Relaxed crystal structures

YNiB2 (Cmcm), relaxed in r2SCAN:
{"group": "Cmcm", "cell": {"a": 3.774, "b": 14.644, "c": 3.356}, "sites": [["Y", "4c", 0, 0.0982, 0.25], ["B", "4c", 0, 0.3396, 0.25], ["B", "4c", 0, 0.4672, 0.25], ["Ni", "4c", 0, 0.7449, 0.25]]}

YNiAlB (Cmcm), relaxed in r2SCAN:
{"group": "Cmcm", "cell": {"a": 4.009, "b": 16.866, "c": 3.44}, "sites": [["Y", "4c", 0, 0.0893, 0.25], ["Ni", "4c", 0, 0.3452, 0.25], ["B", "4c", 0, 0.4751, 0.25], ["Al", "4c", 0, 0.7546, 0.25]]}

YNiAlSi (Cmc21), relaxed in r2SCAN:
{"group": "Cmc2_1", "cell": {"a": 3.938, "b": 10.495, "c": 6.518}, "sites": [["Y", "4a", 0, 0.4379, 0.25], ["Ni", "4a", 0, 0.7096, 0.2655], ["Al", "4a", 0, 0.1597, 0.067], ["Si", "4a", 0, 0.1689, 0.4567]]}
